Relaxed structures from a DFT study of a neutral As atom on Si's site in Cl-covered Si(110)

They can include metastable forms and reference structures, such as a clean host or a free molecule. Learned potentials proposed many of the starting structures, and made any amorphous part.

A slab (AsCl12H12Si107, net moment 1 μB), relaxed in r2SCAN+rVV10 with the first 24 atoms held:
132
Lattice="11.5311 0 0 0 10.8716 0 0 0 30" pbc="T T F"
H 0 0.499 6
H 3.844 0.499 6
H 7.687 0.499 6
H 1.922 3.578 6
H 5.766 3.578 6
H 9.609 3.578 6
H 0 5.934 6
H 3.844 5.934 6
H 7.687 5.934 6
H 1.922 9.014 6
H 5.766 9.014 6
H 9.609 9.014 6
Si 0 1.359 7.217
Si 3.844 1.359 7.217
Si 7.687 1.359 7.217
Si 1.922 2.718 7.217
Si 5.766 2.718 7.217
Si 9.609 2.718 7.217
Si 0 6.795 7.217
Si 3.844 6.795 7.217
Si 7.687 6.795 7.217
Si 1.922 8.154 7.217
Si 5.766 8.154 7.217
Si 9.609 8.154 7.217
Si 0 -0.001 9.129
Si 1.922 4.077 9.133
Si 5.766 4.079 9.127
Si 9.609 4.077 9.133
Si 0 5.435 9.13
Si 3.843 5.435 9.128
Si 7.688 5.435 9.128
Si 1.921 9.513 9.132
Si 5.766 9.513 9.133
Si 9.61 9.513 9.132
Si 3.843 10.87 9.128
Si 7.688 10.87 9.128
Si 0 1.359 11.047
Si 3.843 1.358 11.045
Si 7.688 1.358 11.045
Si 5.766 2.716 11.042
Si 0 6.794 11.048
Si 3.843 6.796 11.045
Si 7.688 6.796 11.045
Si 1.922 2.717 11.054
Si 9.609 2.717 11.054
Si 1.921 8.154 11.055
Si 5.766 8.155 11.055
Si 9.61 8.154 11.055
Si 0 0.002 12.967
Si 3.842 0 12.966
Si 7.689 0 12.966
Si 1.921 4.075 12.98
Si 5.766 4.077 12.959
Si 9.61 4.075 12.98
Si 0 5.434 12.967
Si 3.843 5.435 12.961
Si 7.688 5.435 12.961
Si 1.92 9.512 12.98
Si 5.766 9.513 12.981
Si 9.611 9.512 12.98
Si 0 1.359 14.887
Si 3.842 1.361 14.883
Si 7.689 1.361 14.883
Si 1.919 2.721 14.911
Si 5.766 2.717 14.878
Si 9.612 2.721 14.911
Si 0 6.791 14.887
Si 3.841 6.794 14.878
Si 7.69 6.794 14.878
Si 1.92 8.152 14.906
Si 5.766 8.151 14.906
Si 9.611 8.152 14.906
Si 1.917 4.079 16.845
Si 5.766 4.082 16.792
Si 9.614 4.079 16.845
Si 0 5.448 16.815
Si 3.841 5.437 16.792
Si 7.69 5.437 16.792
Si 1.921 9.506 16.838
Si 5.765 9.51 16.835
Si 9.61 9.506 16.838
Si 0 10.866 16.799
Si 3.84 10.864 16.794
Si 7.691 10.864 16.794
Si 0 1.348 18.714
Si 3.841 1.359 18.697
Si 7.69 1.359 18.697
Si 5.765 2.697 18.692
Si 0 6.822 18.726
Si 3.846 6.799 18.702
Si 7.685 6.799 18.702
Si 1.917 2.708 18.774
Si 9.614 2.708 18.774
Si 1.934 8.165 18.787
Si 5.766 8.154 18.772
Si 9.597 8.165 18.787
Si 3.874 0.02 20.615
Si 7.657 0.02 20.615
Si 5.765 4.041 20.6
Si 0 5.422 20.597
Si 3.855 5.389 20.565
Si 7.675 5.389 20.565
Si 0 10.833 20.6
Si 1.918 4.085 20.7
Si 9.613 4.085 20.7
Si 1.951 9.536 20.731
Si 5.765 9.522 20.709
Si 9.58 9.536 20.731
Si 3.864 6.748 22.44
Si 7.667 6.748 22.441
Si 0 1.35 22.45
Si 3.884 1.418 22.482
Si 7.647 1.417 22.482
Si 0 6.805 22.459
Si 1.922 2.664 22.589
Si 9.609 2.664 22.589
Si 1.949 8.061 22.585
Si 5.766 8.069 22.568
Si 9.582 8.061 22.585
As 5.766 2.858 22.774
Cl 3.948 5.588 24.128
Cl 7.583 5.588 24.128
Cl 0 0.229 24.165
Cl 3.853 0.262 24.156
Cl 7.678 0.262 24.156
Cl 0 5.727 24.199
Cl 1.892 3.189 24.575
Cl 9.639 3.189 24.575
Cl 1.977 8.589 24.575
Cl 5.765 8.602 24.556
Cl 9.554 8.589 24.576
Cl 5.766 2.926 25.148

A slab (AsCl12H12Si107, net moment 1 μB), relaxed in r2SCAN+rVV10 with the first 24 atoms held:
132
Lattice="11.5311 0 0 0 10.8716 0 0 0 30" pbc="T T F"
H 0 0.499 6
H 3.844 0.499 6
H 7.687 0.499 6
H 1.922 3.578 6
H 5.766 3.578 6
H 9.609 3.578 6
H 0 5.934 6
H 3.844 5.934 6
H 7.687 5.934 6
H 1.922 9.014 6
H 5.766 9.014 6
H 9.609 9.014 6
Si 0 1.359 7.217
Si 3.844 1.359 7.217
Si 7.687 1.359 7.217
Si 1.922 2.718 7.217
Si 5.766 2.718 7.217
Si 9.609 2.718 7.217
Si 0 6.795 7.217
Si 3.844 6.795 7.217
Si 7.687 6.795 7.217
Si 1.922 8.154 7.217
Si 5.766 8.154 7.217
Si 9.609 8.154 7.217
Si 0 0 9.132
Si 1.922 4.078 9.128
Si 5.766 4.078 9.129
Si 9.609 4.078 9.128
Si 0 5.435 9.131
Si 3.844 5.435 9.132
Si 7.687 5.435 9.132
Si 1.921 9.514 9.128
Si 5.766 9.513 9.13
Si 9.61 9.514 9.128
Si 3.844 10.871 9.131
Si 7.687 10.871 9.131
Si 1.922 2.716 11.045
Si 5.765 2.716 11.044
Si 9.609 2.716 11.045
Si 1.922 8.153 11.044
Si 5.765 8.153 11.046
Si 9.609 8.153 11.044
Si 0 1.36 11.052
Si 3.844 1.359 11.052
Si 7.687 1.359 11.052
Si 0 6.795 11.051
Si 3.844 6.796 11.052
Si 7.687 6.796 11.052
Si 0 0 12.976
Si 1.922 4.075 12.962
Si 5.765 4.078 12.96
Si 9.609 4.075 12.962
Si 0 5.433 12.972
Si 3.842 5.435 12.974
Si 7.689 5.435 12.974
Si 1.922 9.511 12.963
Si 5.765 9.51 12.966
Si 9.609 9.511 12.963
Si 3.844 10.87 12.974
Si 7.687 10.87 12.974
Si 0 1.357 14.902
Si 3.842 1.359 14.897
Si 7.688 1.359 14.897
Si 1.921 2.713 14.876
Si 5.765 2.709 14.874
Si 9.61 2.712 14.876
Si 0 6.79 14.895
Si 3.842 6.795 14.898
Si 7.689 6.795 14.898
Si 1.919 8.147 14.875
Si 5.765 8.149 14.886
Si 9.612 8.147 14.875
Si 1.92 4.072 16.79
Si 5.765 4.087 16.773
Si 9.611 4.072 16.79
Si 0 5.432 16.823
Si 3.842 5.436 16.825
Si 7.688 5.436 16.825
Si 1.919 9.505 16.788
Si 5.765 9.513 16.799
Si 9.612 9.505 16.788
Si 0 10.867 16.825
Si 3.842 10.869 16.82
Si 7.689 10.869 16.82
Si 5.765 2.648 18.614
Si 1.915 2.707 18.697
Si 9.615 2.707 18.697
Si 3.843 6.8 18.75
Si 7.687 6.8 18.75
Si 1.918 8.142 18.7
Si 5.765 8.143 18.706
Si 9.613 8.142 18.7
Si 0 1.354 18.755
Si 3.827 1.35 18.756
Si 7.704 1.35 18.756
Si 0 6.792 18.753
As 5.765 4.108 20.536
Si 1.906 4.085 20.582
Si 9.624 4.085 20.582
Si 1.919 9.522 20.583
Si 5.765 9.52 20.6
Si 9.612 9.522 20.582
Si 0 5.435 20.684
Si 3.773 5.468 20.694
Si 7.757 5.468 20.694
Si 3.842 10.847 20.673
Si 7.689 10.847 20.673
Si 0 10.855 20.683
Si 1.907 2.713 22.442
Si 5.765 2.682 22.421
Si 9.623 2.713 22.442
Si 1.918 8.147 22.446
Si 9.612 8.148 22.446
Si 3.825 1.422 22.521
Si 7.705 1.422 22.521
Si 5.765 8.149 22.473
Si 0 1.405 22.562
Si 0 6.85 22.567
Si 3.843 6.859 22.589
Si 7.687 6.859 22.589
Cl 5.765 3.856 24.083
Cl 1.931 3.756 24.201
Cl 9.6 3.756 24.201
Cl 1.93 9.22 24.193
Cl 5.765 9.173 24.244
Cl 9.601 9.221 24.193
Cl 0 0.86 24.546
Cl 3.894 0.877 24.504
Cl 7.637 0.877 24.504
Cl 0 6.286 24.546
Cl 3.815 6.302 24.569
Cl 7.716 6.302 24.568

A slab (AsCl12H12Si107, net moment 1 μB), relaxed in r2SCAN+rVV10 with the first 24 atoms held:
132
Lattice="11.5311 0 0 0 10.8716 0 0 0 30" pbc="T T F"
H 0 0.499 6
H 3.844 0.499 6
H 7.687 0.499 6
H 1.922 3.578 6
H 5.766 3.578 6
H 9.609 3.578 6
H 0 5.934 6
H 3.844 5.934 6
H 7.687 5.934 6
H 1.922 9.014 6
H 5.766 9.014 6
H 9.609 9.014 6
Si 0 1.359 7.217
Si 3.844 1.359 7.217
Si 7.687 1.359 7.217
Si 1.922 2.718 7.217
Si 5.766 2.718 7.217
Si 9.609 2.718 7.217
Si 0 6.795 7.217
Si 3.844 6.795 7.217
Si 7.687 6.795 7.217
Si 1.922 8.154 7.217
Si 5.766 8.154 7.217
Si 9.609 8.154 7.217
Si 1.922 4.079 9.13
Si 5.766 4.078 9.129
Si 9.609 4.079 9.13
Si 0 5.435 9.13
Si 3.844 5.435 9.13
Si 7.687 5.435 9.13
Si 1.922 9.513 9.13
Si 5.766 9.514 9.129
Si 9.609 9.514 9.13
Si 0 10.87 9.13
Si 3.844 10.87 9.13
Si 7.687 10.87 9.13
Si 0 1.361 11.047
Si 3.843 1.36 11.046
Si 7.688 1.36 11.046
Si 1.922 2.719 11.048
Si 5.766 2.717 11.046
Si 9.609 2.719 11.048
Si 0 6.795 11.049
Si 3.844 6.796 11.049
Si 7.688 6.796 11.049
Si 1.922 8.154 11.049
Si 5.766 8.154 11.049
Si 9.609 8.154 11.049
Si 0 0.004 12.966
Si 3.842 0 12.966
Si 7.689 0 12.966
Si 1.922 4.081 12.967
Si 5.766 4.082 12.969
Si 9.609 4.08 12.967
Si 0 5.437 12.97
Si 3.843 5.436 12.97
Si 7.688 5.436 12.97
Si 1.92 9.517 12.966
Si 5.766 9.516 12.97
Si 9.611 9.517 12.966
Si 0 1.364 14.887
Si 3.842 1.359 14.885
Si 7.689 1.359 14.886
Si 1.921 2.724 14.889
Si 5.766 2.71 14.879
Si 9.61 2.724 14.889
Si 0 6.801 14.888
Si 3.844 6.798 14.887
Si 7.687 6.798 14.887
Si 1.92 8.162 14.888
Si 5.766 8.155 14.889
Si 9.611 8.162 14.888
Si 5.766 4.137 16.734
Si 0 0.009 16.808
Si 1.917 4.086 16.809
Si 9.614 4.086 16.809
Si 0 5.446 16.81
Si 3.83 5.449 16.814
Si 7.702 5.449 16.814
Si 1.919 9.523 16.811
Si 5.766 9.514 16.807
Si 9.612 9.523 16.812
Si 3.848 10.87 16.801
Si 7.683 10.87 16.801
Si 3.781 1.32 18.736
Si 7.75 1.32 18.736
Si 0 1.365 18.731
Si 1.914 2.735 18.732
As 5.766 2.718 18.725
Si 9.617 2.735 18.732
Si 0 6.807 18.73
Si 3.839 6.809 18.73
Si 7.693 6.809 18.729
Si 1.921 8.162 18.729
Si 5.766 8.154 18.728
Si 9.611 8.162 18.729
Si 1.918 4.099 20.64
Si 9.613 4.099 20.64
Si 0 5.432 20.638
Si 3.832 5.431 20.63
Si 7.699 5.431 20.63
Si 1.918 9.534 20.635
Si 5.766 9.526 20.637
Si 9.613 9.534 20.635
Si 0 10.865 20.64
Si 5.766 4.137 20.691
Si 3.848 10.852 20.656
Si 7.684 10.852 20.656
Si 0 1.396 22.504
Si 3.839 1.393 22.511
Si 7.692 1.394 22.511
Si 1.92 2.694 22.504
Si 5.766 2.677 22.507
Si 9.612 2.694 22.504
Si 0 6.832 22.504
Si 3.844 6.83 22.5
Si 7.687 6.829 22.5
Si 1.921 8.128 22.498
Si 5.766 8.123 22.498
Si 9.61 8.128 22.499
Cl 0 0.601 24.391
Cl 3.84 0.609 24.402
Cl 7.692 0.609 24.403
Cl 1.92 3.493 24.389
Cl 5.765 3.496 24.383
Cl 9.612 3.493 24.389
Cl 0.001 6.041 24.393
Cl 3.84 6.038 24.389
Cl 7.691 6.037 24.388
Cl 1.928 8.929 24.383
Cl 5.766 8.932 24.379
Cl 9.603 8.928 24.384

A slab (AsCl12H12Si107, net moment 1 μB), relaxed in r2SCAN+rVV10 with the first 24 atoms held:
132
Lattice="11.5311 0 0 0 10.8716 0 0 0 30" pbc="T T F"
H 0 0.499 6
H 3.844 0.499 6
H 7.687 0.499 6
H 1.922 3.578 6
H 5.766 3.578 6
H 9.609 3.578 6
H 0 5.934 6
H 3.844 5.934 6
H 7.687 5.934 6
H 1.922 9.014 6
H 5.766 9.014 6
H 9.609 9.014 6
Si 0 1.359 7.217
Si 3.844 1.359 7.217
Si 7.687 1.359 7.217
Si 1.922 2.718 7.217
Si 5.766 2.718 7.217
Si 9.609 2.718 7.217
Si 0 6.795 7.217
Si 3.844 6.795 7.217
Si 7.687 6.795 7.217
Si 1.922 8.154 7.217
Si 5.766 8.154 7.217
Si 9.609 8.154 7.217
Si 0 -0.001 9.13
Si 1.922 4.077 9.13
Si 5.766 4.078 9.129
Si 9.609 4.077 9.13
Si 0 5.434 9.129
Si 3.843 5.434 9.129
Si 7.688 5.434 9.129
Si 1.922 9.513 9.13
Si 5.766 9.513 9.13
Si 9.609 9.513 9.131
Si 3.844 10.87 9.13
Si 7.687 10.87 9.13
Si 0 1.357 11.049
Si 3.842 1.359 11.049
Si 7.688 1.359 11.049
Si 1.921 2.715 11.046
Si 5.765 2.713 11.048
Si 9.61 2.715 11.046
Si 0 6.792 11.047
Si 3.843 6.796 11.046
Si 7.688 6.796 11.046
Si 1.92 8.151 11.047
Si 5.765 8.151 11.049
Si 9.611 8.151 11.047
Si 1.921 4.071 12.968
Si 5.765 4.084 12.96
Si 9.61 4.071 12.968
Si 0 5.431 12.967
Si 3.841 5.435 12.964
Si 7.69 5.435 12.964
Si 1.92 9.506 12.969
Si 5.766 9.512 12.969
Si 9.611 9.506 12.969
Si 0 10.867 12.967
Si 3.844 10.869 12.967
Si 7.687 10.869 12.967
Si 5.765 2.661 14.821
Si 0 1.348 14.889
Si 3.83 1.345 14.895
Si 7.701 1.345 14.895
Si 1.917 2.708 14.888
Si 9.613 2.708 14.888
Si 0 6.785 14.889
Si 3.847 6.797 14.878
Si 7.684 6.797 14.877
Si 1.918 8.144 14.891
Si 9.612 8.144 14.891
Si 5.765 8.151 14.887
Si 1.915 4.054 16.813
As 5.765 4.07 16.81
Si 9.616 4.054 16.813
Si 0 5.432 16.813
Si 3.781 5.479 16.813
Si 7.75 5.479 16.813
Si 1.921 9.5 16.812
Si 5.765 9.506 16.813
Si 9.61 9.5 16.812
Si 0 10.863 16.813
Si 3.84 10.861 16.813
Si 7.691 10.861 16.813
Si 0 1.35 18.734
Si 3.831 1.349 18.729
Si 7.699 1.349 18.729
Si 1.917 2.703 18.735
Si 9.613 2.703 18.735
Si 0 6.788 18.734
Si 3.847 6.8 18.749
Si 7.683 6.8 18.749
Si 1.918 8.14 18.73
Si 5.765 8.148 18.737
Si 9.612 8.14 18.731
Si 5.765 2.664 18.795
Si 1.92 4.084 20.637
Si 5.765 4.099 20.642
Si 9.611 4.084 20.637
Si 0 5.414 20.639
Si 3.839 5.416 20.645
Si 7.691 5.416 20.645
Si 1.921 9.521 20.634
Si 5.765 9.524 20.64
Si 9.61 9.521 20.635
Si 0 10.848 20.639
Si 3.844 10.851 20.638
Si 7.687 10.851 20.638
Si 0 1.384 22.501
Si 3.843 1.387 22.498
Si 7.688 1.388 22.498
Si 1.921 2.68 22.5
Si 5.765 2.68 22.496
Si 9.61 2.68 22.5
Si 0 6.821 22.502
Si 3.842 6.823 22.508
Si 7.689 6.823 22.507
Si 1.921 8.118 22.499
Si 5.766 8.116 22.503
Si 9.61 8.118 22.499
Cl 0 0.596 24.392
Cl 3.849 0.592 24.384
Cl 7.683 0.593 24.385
Cl 1.924 3.483 24.384
Cl 5.765 3.488 24.379
Cl 9.608 3.482 24.384
Cl 0 6.029 24.391
Cl 3.84 6.032 24.397
Cl 7.691 6.032 24.396
Cl 1.92 8.922 24.382
Cl 5.766 8.915 24.389
Cl 9.611 8.921 24.383

A slab (AsCl12H12Si107, net moment 1 μB), relaxed in r2SCAN+rVV10 with the first 24 atoms held:
132
Lattice="11.5311 0 0 0 10.8716 0 0 0 30" pbc="T T F"
H 0 0.499 6
H 3.844 0.499 6
H 7.687 0.499 6
H 1.922 3.578 6
H 5.766 3.578 6
H 9.609 3.578 6
H 0 5.934 6
H 3.844 5.934 6
H 7.687 5.934 6
H 1.922 9.014 6
H 5.766 9.014 6
H 9.609 9.014 6
Si 0 1.359 7.217
Si 3.844 1.359 7.217
Si 7.687 1.359 7.217
Si 1.922 2.718 7.217
Si 5.766 2.718 7.217
Si 9.609 2.718 7.217
Si 0 6.795 7.217
Si 3.844 6.795 7.217
Si 7.687 6.795 7.217
Si 1.922 8.154 7.217
Si 5.766 8.154 7.217
Si 9.609 8.154 7.217
Si 3.844 -0.001 9.129
Si 7.687 -0.001 9.129
Si 1.92 4.075 9.131
Si 5.765 4.088 9.125
Si 9.611 4.075 9.131
Si 0 5.434 9.129
Si 3.84 5.435 9.128
Si 7.691 5.435 9.128
Si 1.921 9.511 9.131
Si 5.766 9.515 9.13
Si 9.61 9.511 9.131
Si 0 10.87 9.129
Si 0 1.351 11.05
Si 1.917 2.712 11.048
Si 5.765 2.667 10.991
Si 9.614 2.712 11.048
Si 0 6.79 11.048
Si 3.847 6.802 11.037
Si 7.684 6.802 11.037
Si 5.765 8.157 11.048
Si 3.83 1.349 11.054
Si 7.701 1.349 11.054
Si 1.918 8.149 11.051
Si 9.613 8.149 11.051
Si 1.915 4.059 12.973
As 5.765 4.077 12.973
Si 9.616 4.059 12.973
Si 0 5.438 12.972
Si 3.78 5.486 12.974
Si 7.751 5.486 12.974
Si 1.92 9.504 12.972
Si 5.765 9.511 12.973
Si 9.611 9.504 12.973
Si 0 10.868 12.973
Si 3.839 10.866 12.972
Si 7.692 10.866 12.973
Si 0 1.354 14.896
Si 3.829 1.351 14.889
Si 7.701 1.352 14.889
Si 1.917 2.713 14.898
Si 9.614 2.713 14.898
Si 0 6.79 14.896
Si 3.847 6.804 14.909
Si 7.684 6.804 14.909
Si 1.918 8.149 14.894
Si 9.613 8.149 14.894
Si 5.765 8.157 14.899
Si 5.765 2.668 14.958
Si 0 0.001 16.819
Si 3.844 0.003 16.817
Si 7.687 0.003 16.817
Si 1.92 4.077 16.817
Si 5.765 4.091 16.821
Si 9.61 4.077 16.817
Si 0 5.437 16.819
Si 3.841 5.44 16.822
Si 7.69 5.44 16.822
Si 1.92 9.512 16.815
Si 5.765 9.518 16.817
Si 9.611 9.513 16.816
Si 0 1.367 18.734
Si 3.842 1.368 18.732
Si 7.689 1.368 18.732
Si 1.921 2.717 18.736
Si 5.765 2.714 18.731
Si 9.61 2.717 18.736
Si 0 6.802 18.735
Si 3.842 6.805 18.738
Si 7.688 6.805 18.737
Si 1.92 8.153 18.735
Si 5.765 8.153 18.734
Si 9.61 8.153 18.735
Si 1.922 4.098 20.637
Si 5.765 4.098 20.635
Si 9.609 4.098 20.637
Si 0 5.425 20.638
Si 3.843 5.425 20.639
Si 7.687 5.425 20.639
Si 1.921 9.534 20.636
Si 5.765 9.533 20.637
Si 9.609 9.534 20.636
Si 0 10.862 20.638
Si 3.844 10.861 20.635
Si 7.687 10.861 20.635
Si 0 1.397 22.501
Si 3.844 1.396 22.496
Si 7.687 1.397 22.497
Si 1.922 2.691 22.499
Si 5.765 2.692 22.496
Si 9.609 2.691 22.499
Si 0 6.832 22.499
Si 3.844 6.832 22.502
Si 7.687 6.832 22.501
Si 1.922 8.127 22.499
Si 5.765 8.128 22.501
Si 9.609 8.127 22.499
Cl 0 0.603 24.388
Cl 3.846 0.597 24.382
Cl 7.685 0.598 24.382
Cl 1.925 3.489 24.385
Cl 5.765 3.491 24.381
Cl 9.607 3.489 24.385
Cl 0.001 6.034 24.385
Cl 3.842 6.037 24.389
Cl 7.688 6.037 24.388
Cl 1.919 8.926 24.384
Cl 5.766 8.922 24.388
Cl 9.611 8.925 24.385

A slab (AsCl11H12Si107), relaxed in r2SCAN+rVV10 with the first 24 atoms held:
131
Lattice="11.5311 0 0 0 10.8716 0 0 0 30" pbc="T T F"
H 0 0.499 6
H 3.844 0.499 6
H 7.687 0.499 6
H 1.922 3.578 6
H 5.766 3.578 6
H 9.609 3.578 6
H 0 5.934 6
H 3.844 5.934 6
H 7.687 5.934 6
H 1.922 9.014 6
H 5.766 9.014 6
H 9.609 9.014 6
Si 0 1.359 7.217
Si 3.844 1.359 7.217
Si 7.687 1.359 7.217
Si 1.922 2.718 7.217
Si 5.766 2.718 7.217
Si 9.609 2.718 7.217
Si 0 6.795 7.217
Si 3.844 6.795 7.217
Si 7.687 6.795 7.217
Si 1.922 8.154 7.217
Si 5.766 8.154 7.217
Si 9.609 8.154 7.217
Si 0 -0.001 9.129
Si 1.922 4.077 9.132
Si 5.765 4.078 9.128
Si 9.609 4.077 9.132
Si 0 5.436 9.132
Si 3.843 5.435 9.129
Si 7.688 5.435 9.129
Si 1.921 9.513 9.131
Si 5.765 9.514 9.131
Si 9.61 9.513 9.131
Si 3.843 10.87 9.13
Si 7.688 10.87 9.13
Si 0 1.359 11.047
Si 3.843 1.358 11.05
Si 7.688 1.358 11.05
Si 5.765 2.715 11.043
Si 3.843 6.796 11.046
Si 7.687 6.796 11.046
Si 1.921 2.717 11.052
Si 9.609 2.717 11.052
Si 0 6.794 11.053
Si 1.921 8.154 11.052
Si 5.765 8.155 11.052
Si 9.61 8.154 11.052
Si 0 0.001 12.967
Si 3.841 0.001 12.973
Si 7.689 0.001 12.973
Si 1.921 4.076 12.975
Si 5.765 4.076 12.959
Si 9.609 4.076 12.975
Si 0 5.435 12.976
Si 3.844 5.435 12.963
Si 7.687 5.435 12.963
Si 1.92 9.511 12.976
Si 5.765 9.514 12.976
Si 9.611 9.511 12.976
Si 0 1.359 14.886
Si 3.84 1.361 14.894
Si 7.69 1.361 14.894
Si 1.919 2.722 14.903
Si 5.765 2.716 14.877
Si 9.612 2.722 14.902
Si 0 6.79 14.902
Si 3.842 6.794 14.881
Si 7.688 6.794 14.881
Si 1.92 8.15 14.9
Si 5.765 8.153 14.898
Si 9.611 8.15 14.9
Si 1.916 4.078 16.833
Si 5.765 4.078 16.788
Si 9.614 4.078 16.833
Si 0 5.449 16.839
Si 3.842 5.434 16.796
Si 7.689 5.434 16.796
Si 1.92 9.507 16.825
Si 5.765 9.515 16.821
Si 9.611 9.507 16.825
Si 0 10.867 16.8
Si 3.837 10.867 16.812
Si 7.694 10.867 16.812
Si 0 1.344 18.72
Si 3.838 1.354 18.729
Si 7.692 1.354 18.729
Si 5.765 2.688 18.679
Si 3.845 6.802 18.705
Si 7.685 6.802 18.705
Si 5.765 8.155 18.744
Si 1.914 2.708 18.755
Si 9.617 2.708 18.755
Si 0 6.825 18.762
Si 1.935 8.166 18.766
Si 9.596 8.166 18.766
Si 5.765 4.039 20.569
Si 3.857 5.39 20.571
Si 7.674 5.391 20.571
Si 0 10.819 20.608
Si 3.872 0.023 20.67
Si 7.658 0.023 20.67
Si 1.91 4.098 20.664
Si 9.62 4.098 20.664
Si 0 5.449 20.667
Si 1.957 9.532 20.699
Si 5.765 9.525 20.668
Si 9.573 9.532 20.7
Si 0 1.356 22.443
Si 3.941 1.498 22.493
Si 7.589 1.498 22.493
Si 1.924 2.674 22.528
Si 9.606 2.674 22.528
Si 3.872 6.746 22.455
Si 7.659 6.746 22.455
Si 5.765 8.082 22.515
Si 0 6.851 22.55
Si 1.97 8.085 22.56
Si 9.561 8.085 22.559
As 5.766 2.999 22.687
Cl -0.001 0.356 24.231
Cl 3.977 5.706 24.225
Cl 7.554 5.707 24.225
Cl 3.977 0.619 24.344
Cl 7.553 0.618 24.344
Cl 0 6.008 24.418
Cl 5.765 8.79 24.441
Cl 1.823 3.363 24.459
Cl 9.707 3.364 24.459
Cl 2.11 8.81 24.477
Cl 9.42 8.809 24.476
